Relaxed structures: Fm-3m Al(100) on C2 Ni5Ge3(001)

14 cells of Al(100) on 3 of Ni5Ge3(001), with [01-3] along [1-10]; the film is strained by +0.6% and −4.1% in the plane and +2.1% along its normal. The learned potential PET-MAD placed the film on the substrate, for up to three pairs of terminations. DFT then relaxed up to 6 Å on each side of the interface, with the rest of the substrate held and the rest of the film rigid, and the same atoms of each slab alone.

The interface (84 Al, 54 Ge and 90 Ni atoms), relaxed in r2SCAN+rVV10:
228
Lattice="6.2984 0 0 2.0379 16.9568 0 0 0 40.32" pbc="T T F"
Ge 1.435 2.318 6.614
Ge 4.214 7.97 6.614
Ge 6.993 13.622 6.614
Ni 5.788 3.62 7.111
Ni 2.268 9.273 7.111
Ni 5.047 14.925 7.111
Ni 5.913 1.011 7.534
Ge 3.853 4.85 7.511
Ni 2.394 6.663 7.534
Ge 6.632 10.502 7.511
Ni 5.173 12.315 7.534
Ge 3.112 16.154 7.511
Ge 3.76 0.113 7.59
Ni 3.687 2.466 7.63
Ge 6.539 5.765 7.59
Ni 6.465 8.119 7.63
Ge 3.019 11.418 7.59
Ni 2.946 13.771 7.63
Ni 1.73 4.055 8.181
Ni 4.509 9.707 8.181
Ni 7.288 15.36 8.181
Ni 1.889 1.212 8.718
Ni 4.668 6.864 8.718
Ni 7.446 12.517 8.718
Ge 6.066 2.64 9.165
Ge 2.547 8.293 9.165
Ge 5.326 13.945 9.165
Ni 4.245 1.081 9.795
Ni 2.962 5.439 9.794
Ni 7.024 6.733 9.795
Ni 5.741 11.091 9.794
Ni 3.504 12.385 9.795
Ni 2.221 16.743 9.794
Ge 2.942 3.07 10.07
Ge 5.721 8.722 10.07
Ge 2.201 14.374 10.07
Ni 0.881 4.3 10.567
Ni 3.66 9.952 10.567
Ni 6.439 15.604 10.567
Ge 5.092 5.537 10.713
Ge 1.572 11.189 10.713
Ge 4.351 16.842 10.713
Ni 1.014 1.833 10.997
Ni 3.792 7.485 10.997
Ni 6.571 13.137 10.997
Ni 5.032 3.151 11.251
Ni 1.513 8.803 11.251
Ni 4.291 14.455 11.251
Ge 5.412 0.484 11.819
Ge 1.892 6.136 11.819
Ge 4.671 11.788 11.819
Ni 3.179 1.956 12.379
Ni 5.957 7.608 12.379
Ni 2.438 13.261 12.379
Ni 6.104 5.002 12.692
Ni 2.585 10.655 12.692
Ni 5.363 16.307 12.692
Ge 1.126 3.098 12.909
Ge 3.905 8.75 12.909
Ge 6.684 14.403 12.909
Ni 1.208 0.659 13.181
Ni 3.987 6.311 13.181
Ni 6.766 11.963 13.181
Ge 4.068 3.887 13.436
Ge 6.847 9.539 13.436
Ge 3.328 15.191 13.436
Ni 5.39 1.981 13.612
Ni 1.87 7.634 13.612
Ni 4.649 13.286 13.612
Ni 1.998 5.035 13.968
Ni 4.777 10.687 13.968
Ni 7.556 16.339 13.968
Ge 3.297 0.821 14.514
Ge 6.076 6.473 14.514
Ge 2.556 12.126 14.514
Ni 6.387 3.846 15.061
Ni 2.868 9.498 15.061
Ni 5.647 15.151 15.061
Ni 4.112 5.107 15.417
Ni 6.89 10.759 15.417
Ni 3.371 16.412 15.417
Ge 0.206 1.481 15.593
Ge 2.985 7.134 15.593
Ge 5.763 12.786 15.593
Ni 4.364 2.624 15.848
Ni 7.143 8.276 15.848
Ni 3.624 13.929 15.848
Ge 2.212 3.774 16.12
Ge 4.991 9.427 16.12
Ge 7.769 15.079 16.12
Ni 4.605 0.147 16.337
Ni 1.085 5.799 16.337
Ni 3.864 11.451 16.337
Ni 2.331 1.428 16.65
Ni 5.11 7.08 16.65
Ni 1.59 12.733 16.65
Ge 5.477 4.431 17.16
Ge 1.942 10.147 17.216
Ge 4.695 15.678 17.226
Ni 0.445 0.216 17.782
Ni 3.183 5.956 17.776
Ni 5.988 11.625 17.808
Ni 3.388 3.359 18.029
Ni 6.115 9.011 18.03
Ni 2.569 14.558 18.135
Ge 4.696 1.413 18.25
Ge 1.114 7.076 18.245
Ge 3.948 12.725 18.328
Ni 1.268 4.638 18.576
Ni 6.816 15.907 18.622
Ni 4.016 10.334 18.745
Ge 1.389 2.194 18.795
Ge 4.113 7.891 18.822
Ni 5.381 5.924 18.917
Ni 2.671 0.256 18.952
Ni 1.888 11.698 18.992
Ge 6.892 13.577 19.2
Ni 5.585 3.356 19.273
Ni 1.973 8.998 19.302
Ni 4.787 14.623 19.492
Ge 6.159 10.357 19.924
Ge 3.409 4.682 19.964
Ge 2.725 16.041 19.978
Ni 3.642 2.243 20.327
Ni 6.232 7.839 20.308
Ni 2.623 13.708 20.73
Ni 1.399 3.447 20.788
Ge 5.982 16.691 20.809
Ge 6.517 5.432 20.858
Ni 3.908 8.921 20.948
Ge 2.879 11.059 20.965
Ni 1.806 0.997 21.219
Ge 5.879 2.009 21.155
Ge 2.165 7.453 21.2
Ni 4.415 6.433 21.265
Ni 7.093 12.07 21.37
Ge 4.915 13.19 21.428
Ni 1.138 9.454 21.814
Ni 4.997 10.81 21.95
Ni 4.836 3.95 21.984
Ni 4.224 15.552 21.982
Ni 8.053 16.852 21.994
Ni 2.325 5.311 22.11
Ni 6.77 14.633 22.052
Al 2.785 2.88 22.692
Al 5.446 8.205 22.686
Al 3.037 9.407 23.334
Al 6.787 4.424 23.422
Al 1.596 0.639 23.538
Al 7.656 12.919 23.536
Al 4.22 5.704 23.566
Al 2.442 15.222 23.58
Al 6.232 16.567 23.55
Al 5.338 2.1 23.657
Al 1.542 6.999 23.7
Al 6.6 10.536 23.701
Al 4.01 11.854 23.797
Al 5.093 14.241 23.831
Al 1.046 2.675 25.443
Al 3.523 1.502 25.489
Al 2.281 5.061 25.548
Al 5.999 6.314 25.525
Al 3.486 7.563 25.485
Al 6.126 0.239 25.618
Al 4.768 3.91 25.622
Al 7.181 8.735 25.645
Al 4.684 9.919 25.602
Al 2.135 11.112 25.596
Al 5.877 12.367 25.68
Al 3.182 13.608 25.668
Al 6.974 14.816 25.674
Al 4.393 16.033 25.679
Al 1.695 0.906 27.632
Al 5.453 2.09 27.619
Al 2.908 3.3 27.613
Al 6.666 4.499 27.598
Al 4.108 5.719 27.644
Al 1.583 6.899 27.62
Al 5.323 8.115 27.606
Al 2.768 9.324 27.62
Al 3.946 11.752 27.642
Al 6.285 16.643 27.64
Al 6.502 10.546 27.674
Al 7.698 12.969 27.657
Al 5.118 14.185 27.669
Al 2.557 15.423 27.68
Al 6.151 0.263 29.662
Al 3.597 1.474 29.662
Al 1.044 2.685 29.662
Al 4.788 3.896 29.662
Al 2.234 5.107 29.662
Al 5.979 6.319 29.662
Al 3.425 7.53 29.662
Al 7.17 8.741 29.662
Al 4.616 9.952 29.662
Al 2.062 11.164 29.662
Al 5.807 12.375 29.662
Al 3.253 13.586 29.662
Al 6.998 14.797 29.662
Al 4.444 16.008 29.662
Al 1.724 0.868 31.707
Al 5.468 2.079 31.707
Al 2.915 3.29 31.707
Al 6.659 4.501 31.707
Al 4.106 5.713 31.707
Al 1.552 6.924 31.707
Al 5.296 8.135 31.707
Al 2.743 9.346 31.707
Al 6.487 10.557 31.707
Al 3.934 11.769 31.707
Al 7.678 12.98 31.707
Al 5.125 14.191 31.707
Al 2.571 15.402 31.707
Al 6.315 16.613 31.707
Al 6.153 0.262 33.764
Al 3.599 1.473 33.764
Al 1.045 2.684 33.764
Al 4.79 3.895 33.764
Al 2.236 5.106 33.764
Al 5.981 6.317 33.764
Al 3.427 7.529 33.764
Al 7.172 8.74 33.764
Al 4.618 9.951 33.764
Al 2.064 11.162 33.764
Al 5.809 12.374 33.764
Al 3.255 13.585 33.764
Al 7 14.796 33.764
Al 4.446 16.007 33.764

The slab of C2 Ni5Ge3(001) alone (54 Ge and 90 Ni atoms), relaxed in r2SCAN+rVV10:
144
Lattice="6.2984 0 0 2.0379 16.9568 0 0 0 28.8" pbc="T T F"
Ge 1.435 2.318 6.76
Ge 4.214 7.97 6.76
Ge 6.993 13.622 6.76
Ni 5.788 3.62 7.257
Ni 2.268 9.273 7.257
Ni 5.047 14.925 7.257
Ge 3.76 0.113 7.735
Ni 5.913 1.011 7.679
Ge 3.853 4.85 7.657
Ge 6.539 5.765 7.735
Ni 2.394 6.663 7.679
Ge 6.632 10.502 7.657
Ge 3.019 11.418 7.735
Ni 5.173 12.315 7.679
Ge 3.112 16.154 7.657
Ni 3.687 2.466 7.776
Ni 6.465 8.119 7.776
Ni 2.946 13.771 7.776
Ni 1.73 4.055 8.327
Ni 4.509 9.707 8.327
Ni 7.288 15.36 8.327
Ni 1.889 1.212 8.864
Ni 4.668 6.864 8.864
Ni 7.446 12.517 8.864
Ge 6.066 2.64 9.311
Ge 2.547 8.293 9.311
Ge 5.326 13.945 9.311
Ni 4.245 1.081 9.941
Ni 2.962 5.439 9.94
Ni 7.024 6.733 9.941
Ni 5.741 11.091 9.94
Ni 3.504 12.385 9.941
Ni 2.221 16.743 9.94
Ge 2.942 3.07 10.216
Ge 5.721 8.722 10.216
Ge 2.201 14.374 10.216
Ni 0.881 4.3 10.713
Ni 3.66 9.952 10.713
Ni 6.439 15.604 10.713
Ge 5.092 5.537 10.858
Ge 1.572 11.189 10.858
Ge 4.351 16.842 10.858
Ni 1.014 1.833 11.143
Ni 3.792 7.485 11.143
Ni 6.571 13.137 11.143
Ni 5.032 3.151 11.397
Ni 1.513 8.803 11.397
Ni 4.291 14.455 11.397
Ge 5.412 0.484 11.965
Ge 1.892 6.136 11.965
Ge 4.671 11.788 11.965
Ni 3.179 1.956 12.525
Ni 5.957 7.608 12.525
Ni 2.438 13.261 12.525
Ni 6.104 5.002 12.838
Ni 2.585 10.655 12.838
Ni 5.363 16.307 12.838
Ge 1.126 3.098 13.054
Ge 3.905 8.75 13.054
Ge 6.684 14.403 13.054
Ni 1.208 0.659 13.327
Ni 3.987 6.311 13.327
Ni 6.766 11.963 13.327
Ge 4.068 3.887 13.582
Ge 6.847 9.539 13.582
Ge 3.328 15.191 13.582
Ni 5.39 1.981 13.758
Ni 1.87 7.634 13.758
Ni 4.649 13.286 13.758
Ni 1.998 5.035 14.114
Ni 4.777 10.687 14.114
Ni 7.556 16.339 14.114
Ge 3.297 0.821 14.66
Ge 6.076 6.473 14.66
Ge 2.556 12.126 14.66
Ni 6.387 3.846 15.207
Ni 2.868 9.498 15.207
Ni 5.647 15.151 15.207
Ni 4.112 5.107 15.563
Ni 6.89 10.759 15.563
Ni 3.371 16.412 15.563
Ge 0.206 1.481 15.739
Ge 2.985 7.134 15.739
Ge 5.763 12.786 15.739
Ni 4.364 2.624 15.993
Ni 7.143 8.276 15.993
Ni 3.624 13.929 15.993
Ge 2.212 3.774 16.266
Ge 4.991 9.427 16.266
Ge 7.769 15.079 16.266
Ni 4.605 0.147 16.483
Ni 1.085 5.799 16.483
Ni 3.864 11.451 16.483
Ni 2.331 1.428 16.796
Ni 5.11 7.08 16.796
Ni 1.59 12.733 16.796
Ge 5.443 4.451 17.355
Ge 1.924 10.103 17.355
Ge 4.703 15.756 17.355
Ni 0.451 0.27 17.931
Ni 3.23 5.922 17.931
Ni 6.008 11.574 17.931
Ni 3.387 3.308 18.181
Ni 6.166 8.96 18.181
Ni 2.646 14.612 18.181
Ge 4.631 1.336 18.496
Ge 1.111 6.988 18.496
Ge 3.89 12.641 18.496
Ni 1.252 4.562 18.647
Ni 4.031 10.215 18.648
Ni 6.81 15.867 18.647
Ge 1.403 2.165 19.066
Ge 4.181 7.817 19.066
Ge 6.96 13.47 19.066
Ni 2.689 0.174 19.26
Ni 5.468 5.826 19.26
Ni 1.948 11.479 19.259
Ni 5.59 3.245 19.402
Ni 2.07 8.898 19.402
Ni 4.849 14.55 19.402
Ge 3.243 4.738 20.047
Ge 6.022 10.391 20.047
Ge 2.502 16.043 20.047
Ni 3.56 2.297 20.524
Ni 6.338 7.949 20.525
Ni 2.819 13.601 20.524
Ni 1.179 3.599 20.989
Ni 3.958 9.251 20.989
Ni 6.737 14.903 20.989
Ni 1.544 1.086 21.255
Ni 4.322 6.738 21.255
Ni 7.101 12.39 21.255
Ge 3.715 0.097 21.477
Ge 6.494 5.75 21.477
Ge 2.974 11.401 21.476
Ni 4.802 4.251 21.624
Ni 1.282 9.903 21.625
Ni 4.061 15.556 21.624
Ge 5.748 2.139 21.688
Ge 2.228 7.791 21.689
Ge 5.007 13.443 21.688
Ni 2.408 5.509 22.003
Ni 5.187 11.16 22.003
Ni 7.966 16.813 22.003

The strained slab of Fm-3m Al(100) alone (84 Al atoms), relaxed in r2SCAN+rVV10:
84
Lattice="6.2984 0 0 2.0379 16.9568 0 0 0 24" pbc="T T F"
Al 1.733 0.889 6.936
Al 5.477 2.1 6.936
Al 2.924 3.311 6.936
Al 6.668 4.522 6.936
Al 4.114 5.733 6.936
Al 1.561 6.945 6.936
Al 5.305 8.156 6.936
Al 2.752 9.367 6.936
Al 6.496 10.578 6.936
Al 3.942 11.789 6.936
Al 7.687 13 6.936
Al 5.133 14.212 6.936
Al 2.58 15.423 6.936
Al 6.324 16.634 6.936
Al 6.159 0.283 8.967
Al 3.605 1.494 8.967
Al 1.051 2.705 8.967
Al 4.796 3.917 8.967
Al 2.242 5.128 8.967
Al 5.987 6.339 8.967
Al 3.433 7.55 8.967
Al 7.178 8.761 8.967
Al 4.624 9.973 8.967
Al 2.07 11.184 8.967
Al 5.815 12.395 8.967
Al 3.261 13.606 8.967
Al 7.006 14.817 8.967
Al 4.452 16.029 8.967
Al 1.732 0.889 10.998
Al 5.477 2.1 10.998
Al 2.923 3.311 10.998
Al 6.668 4.522 10.998
Al 4.114 5.733 10.998
Al 1.561 6.945 10.998
Al 5.305 8.156 10.998
Al 2.751 9.367 10.998
Al 6.496 10.578 10.998
Al 3.942 11.789 10.998
Al 7.687 13.001 10.998
Al 5.133 14.212 10.998
Al 2.579 15.423 10.998
Al 6.324 16.634 10.998
Al 6.158 0.283 13.019
Al 3.605 1.494 13.019
Al 1.051 2.705 13.019
Al 4.795 3.916 13.019
Al 2.242 5.128 13.019
Al 5.986 6.339 13.019
Al 3.433 7.55 13.019
Al 7.177 8.761 13.019
Al 4.623 9.972 13.019
Al 2.07 11.184 13.019
Al 5.814 12.395 13.019
Al 3.261 13.606 13.019
Al 7.005 14.817 13.019
Al 4.452 16.028 13.019
Al 1.731 0.888 15.065
Al 5.476 2.099 15.065
Al 2.922 3.31 15.065
Al 6.667 4.522 15.065
Al 4.113 5.733 15.065
Al 1.559 6.944 15.065
Al 5.304 8.155 15.065
Al 2.75 9.366 15.065
Al 6.495 10.578 15.065
Al 3.941 11.789 15.065
Al 7.685 13 15.065
Al 5.132 14.211 15.065
Al 2.578 15.422 15.065
Al 6.323 16.633 15.065
Al 6.16 0.282 17.122
Al 3.606 1.493 17.122
Al 1.052 2.704 17.122
Al 4.797 3.915 17.122
Al 2.243 5.126 17.122
Al 5.988 6.338 17.122
Al 3.434 7.549 17.122
Al 7.179 8.76 17.122
Al 4.625 9.971 17.122
Al 2.071 11.182 17.122
Al 5.816 12.394 17.122
Al 3.262 13.605 17.122
Al 7.007 14.816 17.122
Al 4.453 16.027 17.122

The interface (84 Al, 54 Ge and 90 Ni atoms), relaxed in r2SCAN+rVV10:
228
Lattice="6.2984 0 0 2.0379 16.9568 0 0 0 40.32" pbc="T T F"
Ge 2.402 3.809 6.549
Ge 5.181 9.461 6.549
Ge 7.96 15.114 6.549
Ni 2.72 1.486 7.031
Ni 5.499 7.139 7.031
Ni 1.979 12.791 7.031
Ge 5.741 4.861 7.441
Ge 2.221 10.513 7.441
Ge 5 16.166 7.441
Ge 4.976 1.216 7.496
Ni 0.429 2.753 7.466
Ge 1.456 6.869 7.496
Ni 3.207 8.405 7.466
Ge 4.235 12.521 7.496
Ni 5.986 14.057 7.466
Ni 0.754 0.109 7.553
Ni 3.533 5.761 7.553
Ni 6.312 11.414 7.553
Ni 4.097 3.3 8.114
Ni 6.876 8.953 8.114
Ni 3.356 14.605 8.114
Ni 1.604 4.721 8.638
Ni 4.382 10.373 8.638
Ni 7.161 16.026 8.638
Ge 1.97 2.173 9.086
Ge 4.749 7.825 9.086
Ge 7.528 13.477 9.086
Ni 6.051 1.236 9.709
Ni 5.879 3.816 9.724
Ni 2.532 6.889 9.709
Ni 2.36 9.469 9.724
Ni 5.311 12.541 9.709
Ni 5.138 15.121 9.724
Ge 3.748 4.843 9.992
Ge 6.526 10.496 9.992
Ge 3.007 16.148 9.992
Ni 3.942 2.45 10.512
Ni 6.721 8.102 10.512
Ni 3.202 13.754 10.512
Ge 4.129 0.034 10.65
Ge 6.908 5.686 10.65
Ge 3.388 11.338 10.65
Ni 1.787 3.659 10.9
Ni 4.566 9.311 10.9
Ni 7.345 14.963 10.9
Ni 1.953 1.037 11.181
Ni 4.732 6.689 11.181
Ni 7.511 12.342 11.181
Ge 6.042 2.53 11.743
Ge 2.522 8.182 11.743
Ge 5.301 13.835 11.743
Ni 2.833 5.555 12.29
Ni 5.612 11.207 12.29
Ni 2.093 16.859 12.29
Ni 4.077 1.164 12.646
Ni 6.856 6.816 12.646
Ni 3.336 12.468 12.646
Ge 2.95 3.19 12.822
Ge 5.729 8.843 12.822
Ge 2.209 14.495 12.822
Ni 0.81 4.333 13.076
Ni 3.589 9.985 13.076
Ni 6.368 15.638 13.076
Ge 4.956 5.483 13.349
Ge 1.437 11.135 13.349
Ge 4.215 16.788 13.349
Ni 1.051 1.856 13.566
Ni 3.83 7.508 13.566
Ni 6.608 13.16 13.566
Ni 5.075 3.137 13.879
Ni 1.556 8.789 13.879
Ni 4.335 14.442 13.879
Ge 5.412 0.484 14.439
Ge 1.892 6.136 14.439
Ge 4.671 11.788 14.439
Ni 3.179 1.956 14.998
Ni 5.957 7.608 14.998
Ni 2.438 13.261 14.998
Ni 6.104 5.002 15.312
Ni 2.585 10.655 15.312
Ni 5.363 16.307 15.312
Ge 1.126 3.098 15.528
Ge 3.905 8.75 15.528
Ge 6.684 14.403 15.528
Ni 1.208 0.659 15.801
Ni 3.987 6.311 15.801
Ni 6.766 11.963 15.801
Ge 4.068 3.887 16.056
Ge 6.847 9.539 16.056
Ge 3.328 15.191 16.056
Ni 5.39 1.981 16.231
Ni 1.87 7.634 16.231
Ni 4.649 13.286 16.231
Ni 1.998 5.035 16.587
Ni 4.777 10.687 16.587
Ni 7.556 16.339 16.587
Ge 3.335 0.797 17.149
Ge 6.085 6.521 17.117
Ge 2.56 12.188 17.115
Ni 6.406 3.821 17.684
Ni 2.905 9.457 17.692
Ni 5.707 15.138 17.722
Ni 4.141 5.12 17.978
Ni 6.97 10.753 17.983
Ni 3.376 16.405 17.998
Ge 0.215 1.472 18.239
Ge 3.015 7.145 18.207
Ge 5.806 12.777 18.182
Ni 4.366 2.623 18.45
Ni 7.208 8.312 18.645
Ni 3.69 13.964 18.634
Ge 2.243 3.766 18.743
Ge 5.068 9.428 18.792
Ni 3.884 11.409 18.84
Ni 1.116 5.798 18.866
Ge 7.852 15.103 18.892
Ni 4.656 0.154 19.025
Ni 2.335 1.367 19.28
Ni 5.134 7.069 19.27
Ni 1.605 12.722 19.281
Ge 5.429 4.544 19.807
Ge 4.754 15.897 19.832
Ge 1.955 10.222 19.896
Ni 6.047 11.311 20.243
Ni 3.263 5.787 20.28
Ni 0.496 0.001 20.416
Ni 3.352 3.147 20.681
Ge 3.862 12.669 20.698
Ge 1.14 7.008 20.842
Ni 5.954 8.837 20.948
Ge 4.781 1.346 21.037
Ni 2.337 14.406 21.093
Ni 1.295 4.651 21.161
Ge 6.608 13.368 21.298
Ge 1.257 2.191 21.364
Ge 3.89 7.844 21.37
Ni 4.007 10.395 21.389
Ni 4.682 14.57 21.714
Ni 6.827 15.979 21.696
Ni 5.563 3.444 21.828
Ni 5.392 6.063 21.794
Ni 2.648 0.317 21.875
Ni 1.908 8.988 21.931
Ni 2.002 11.802 21.996
Al 3.355 4.575 22.504
Al 6.26 10.737 22.601
Al 2.807 16.071 22.815
Al 6.089 8.268 23.302
Al 4.269 12.525 23.333
Al 0.729 5.06 23.45
Al 3.072 10.125 23.614
Al 1.798 13.612 23.572
Al 4.605 0.343 23.654
Al 5.602 14.908 23.744
Al 2.14 1.475 23.839
Al 2.253 7.486 23.774
Al 5.888 2.641 23.919
Al 4.622 6.268 23.982
Al 5.201 10.564 25.265
Al 1.347 9.382 25.609
Al 2.552 11.792 25.612
Al 6.295 12.951 25.576
Al 3.699 14.217 25.551
Al 7.516 15.396 25.593
Al 0.339 0.775 25.674
Al 4.022 2.102 25.719
Al 1.544 3.299 25.661
Al 2.733 5.632 25.655
Al 6.577 6.912 25.658
Al 3.976 8.221 25.669
Al 4.91 16.59 25.725
Al 5.306 4.477 25.768
Al 5.826 8.762 27.638
Al 4.434 12.355 27.59
Al 4.76 0.247 27.673
Al 2.199 1.467 27.711
Al 5.987 2.643 27.697
Al 3.419 3.89 27.712
Al 0.853 5.103 27.706
Al 4.596 6.341 27.686
Al 2.077 7.529 27.669
Al 3.238 9.969 27.683
Al 6.966 11.168 27.659
Al 1.877 13.569 27.656
Al 5.642 14.758 27.66
Al 3.068 15.973 27.692
Al 0.349 0.859 29.7
Al 4.094 2.07 29.7
Al 1.54 3.281 29.7
Al 5.285 4.493 29.7
Al 2.731 5.704 29.7
Al 6.476 6.915 29.7
Al 3.922 8.126 29.7
Al 1.368 9.338 29.7
Al 5.113 10.549 29.7
Al 2.559 11.76 29.7
Al 6.304 12.971 29.7
Al 3.75 14.182 29.7
Al 7.495 15.394 29.7
Al 4.941 16.605 29.7
Al 4.774 0.253 31.746
Al 2.22 1.464 31.746
Al 5.965 2.675 31.746
Al 3.411 3.887 31.746
Al 0.858 5.098 31.746
Al 4.602 6.309 31.746
Al 2.048 7.52 31.746
Al 5.793 8.731 31.746
Al 3.239 9.943 31.746
Al 6.984 11.154 31.746
Al 4.43 12.365 31.746
Al 1.877 13.576 31.746
Al 5.621 14.787 31.746
Al 3.067 15.999 31.746
Al 0.351 0.858 33.803
Al 4.096 2.069 33.803
Al 1.542 3.28 33.803
Al 5.286 4.492 33.803
Al 2.733 5.703 33.803
Al 6.477 6.914 33.803
Al 3.924 8.125 33.803
Al 1.37 9.336 33.803
Al 5.115 10.548 33.803
Al 2.561 11.759 33.803
Al 6.306 12.97 33.803
Al 3.752 14.181 33.803
Al 7.496 15.392 33.803
Al 4.943 16.604 33.803

The interface (84 Al, 54 Ge and 90 Ni atoms), relaxed in r2SCAN+rVV10:
228
Lattice="6.2984 0 0 2.0379 16.9568 0 0 0 40.32" pbc="T T F"
Ni 2.8 1.422 6.63
Ni 5.579 7.074 6.63
Ni 2.059 12.726 6.63
Ge 5.776 4.796 6.982
Ge 2.256 10.449 6.982
Ge 5.035 16.101 6.982
Ge 5.015 1.104 7.098
Ge 1.495 6.756 7.098
Ge 4.274 12.408 7.098
Ni 0.338 2.678 7.157
Ni 3.116 8.33 7.157
Ni 5.895 13.982 7.157
Ni 0.924 0.185 7.444
Ni 3.703 5.837 7.444
Ni 6.482 11.489 7.444
Ni 4.059 3.282 7.707
Ni 6.838 8.934 7.707
Ni 3.318 14.586 7.707
Ni 1.662 4.631 8.159
Ni 4.441 10.283 8.159
Ni 7.219 15.935 8.159
Ge 2.016 2.201 8.615
Ge 4.795 7.853 8.615
Ge 7.573 13.505 8.615
Ni 5.999 1.207 9.342
Ni 5.867 3.812 9.295
Ni 2.48 6.859 9.342
Ni 2.348 9.464 9.295
Ni 5.259 12.511 9.342
Ni 5.127 15.117 9.295
Ge 3.747 4.825 9.619
Ge 6.526 10.477 9.619
Ge 3.006 16.129 9.619
Ni 3.937 2.453 10.111
Ni 6.716 8.105 10.111
Ni 3.196 13.757 10.111
Ge 4.107 0.02 10.205
Ge 6.886 5.672 10.205
Ge 3.367 11.325 10.205
Ni 1.774 3.65 10.476
Ni 4.553 9.303 10.476
Ni 7.332 14.955 10.476
Ni 1.943 1.06 10.746
Ni 4.722 6.713 10.746
Ni 7.501 12.365 10.746
Ge 6.048 2.508 11.314
Ge 2.528 8.16 11.314
Ge 5.307 13.812 11.314
Ni 2.833 5.555 11.866
Ni 5.612 11.207 11.866
Ni 2.093 16.859 11.866
Ni 4.077 1.164 12.222
Ni 6.856 6.816 12.222
Ni 3.336 12.468 12.222
Ge 2.95 3.19 12.398
Ge 5.729 8.843 12.398
Ge 2.209 14.495 12.398
Ni 0.81 4.333 12.653
Ni 3.589 9.985 12.653
Ni 6.368 15.638 12.653
Ge 4.956 5.483 12.925
Ge 1.437 11.135 12.925
Ge 4.215 16.788 12.925
Ni 1.051 1.856 13.142
Ni 3.83 7.508 13.142
Ni 6.608 13.16 13.142
Ni 5.075 3.137 13.455
Ni 1.556 8.789 13.455
Ni 4.335 14.442 13.455
Ge 5.412 0.484 14.015
Ge 1.892 6.136 14.015
Ge 4.671 11.788 14.015
Ni 3.179 1.956 14.574
Ni 5.957 7.608 14.574
Ni 2.438 13.261 14.574
Ni 6.104 5.002 14.888
Ni 2.585 10.655 14.888
Ni 5.363 16.307 14.888
Ge 1.126 3.098 15.104
Ge 3.905 8.75 15.104
Ge 6.684 14.403 15.104
Ni 1.208 0.659 15.377
Ni 3.987 6.311 15.377
Ni 6.766 11.963 15.377
Ge 4.068 3.887 15.632
Ge 6.847 9.539 15.632
Ge 3.328 15.191 15.632
Ni 5.39 1.981 15.807
Ni 1.87 7.634 15.807
Ni 4.649 13.286 15.807
Ni 1.998 5.035 16.163
Ni 4.777 10.687 16.163
Ni 7.556 16.339 16.163
Ge 3.308 0.817 16.719
Ge 6.078 6.498 16.684
Ge 2.555 12.161 16.683
Ni 6.389 3.833 17.268
Ni 2.898 9.483 17.266
Ni 5.657 15.153 17.276
Ni 4.137 5.093 17.589
Ni 6.945 10.766 17.566
Ni 3.411 16.416 17.605
Ge 0.219 1.482 17.809
Ge 3.036 7.149 17.755
Ge 5.794 12.8 17.765
Ni 4.37 2.617 18.052
Ni 7.187 8.306 18.102
Ni 3.665 13.954 18.119
Ge 2.215 3.758 18.304
Ge 7.798 15.091 18.325
Ni 1.119 5.816 18.436
Ge 5.036 9.443 18.351
Ni 3.877 11.465 18.434
Ni 4.603 0.132 18.549
Ni 5.166 7.077 18.817
Ni 1.615 12.729 18.829
Ni 2.368 1.403 18.892
Ge 5.425 4.516 19.463
Ge 1.88 10.103 19.456
Ge 4.653 15.786 19.531
Ni 3.27 5.885 19.836
Ni 6.003 11.454 19.809
Ni 0.451 0.223 19.911
Ni 3.365 3.296 20.263
Ni 2.606 14.547 20.333
Ge 1.24 7.03 20.431
Ni 6.146 8.836 20.391
Ge 3.884 12.602 20.444
Ge 4.644 1.398 20.512
Ni 1.216 4.613 20.665
Ni 3.941 10.215 20.667
Ge 3.981 7.86 20.905
Ge 6.786 13.473 20.873
Ni 6.67 15.896 20.881
Ge 1.288 2.207 21.038
Ni 5.502 6.136 21.418
Ni 1.838 11.611 21.353
Ni 2.599 0.264 21.563
Ni 5.532 3.393 21.663
Ni 2.059 8.982 21.805
Ni 4.776 14.338 21.808
Ge 3.286 4.938 21.937
Ge 5.963 10.56 21.961
Ge 2.45 16.136 22.012
Al 6.339 8.129 22.897
Al 2.656 13.411 22.864
Al 4.696 0.376 23.083
Al 0.879 5.014 23.051
Al 3.874 9.804 23.323
Al 6.589 14.672 23.419
Al 2.453 1.446 23.603
Al 2.535 7.405 23.585
Al 1.485 10.968 23.635
Al 5.094 12.465 23.555
Al 6.402 2.44 23.668
Al 4.891 6.115 23.705
Al 4.123 15.738 23.73
Al 4.042 3.529 23.786
Al 7.019 6.779 25.445
Al 4.518 8.042 25.473
Al 5.803 10.365 25.486
Al 3.308 11.623 25.456
Al 7.024 12.82 25.504
Al 2.009 15.159 25.484
Al 0.988 0.641 25.63
Al 2.073 3.165 25.6
Al 5.891 4.345 25.586
Al 3.236 5.539 25.646
Al 2.003 9.177 25.599
Al 5.791 16.393 25.598
Al 4.74 1.844 25.684
Al 4.498 14.006 25.708
Al 5.463 0.045 27.642
Al 2.857 1.293 27.601
Al 0.306 2.5 27.635
Al 4.043 3.716 27.622
Al 1.452 4.961 27.622
Al 5.204 6.166 27.572
Al 2.67 7.368 27.614
Al 6.425 8.564 27.569
Al 3.895 9.786 27.571
Al 1.351 10.986 27.602
Al 5.129 12.161 27.604
Al 2.566 13.392 27.58
Al 6.346 14.587 27.616
Al 3.763 15.819 27.644
Al 1.004 0.687 29.635
Al 4.749 1.898 29.635
Al 2.195 3.109 29.635
Al 5.94 4.32 29.635
Al 3.386 5.531 29.635
Al 0.832 6.743 29.635
Al 4.577 7.954 29.635
Al 2.023 9.165 29.635
Al 5.768 10.376 29.635
Al 3.214 11.587 29.635
Al 6.959 12.799 29.635
Al 4.405 14.01 29.635
Al 1.851 15.221 29.635
Al 5.596 16.432 29.635
Al 5.429 0.08 31.681
Al 2.875 1.292 31.681
Al 0.322 2.503 31.681
Al 4.066 3.714 31.681
Al 1.513 4.925 31.681
Al 5.257 6.136 31.681
Al 2.704 7.348 31.681
Al 6.448 8.559 31.681
Al 3.894 9.77 31.681
Al 1.341 10.981 31.681
Al 5.085 12.192 31.681
Al 2.531 13.404 31.681
Al 6.276 14.615 31.681
Al 3.723 15.826 31.681
Al 1.006 0.685 33.737
Al 4.751 1.897 33.737
Al 2.197 3.108 33.737
Al 5.942 4.319 33.737
Al 3.388 5.53 33.737
Al 0.834 6.741 33.737
Al 4.579 7.953 33.737
Al 2.025 9.164 33.737
Al 5.77 10.375 33.737
Al 3.216 11.586 33.737
Al 6.96 12.797 33.737
Al 4.407 14.009 33.737
Al 1.853 15.22 33.737
Al 5.598 16.431 33.737
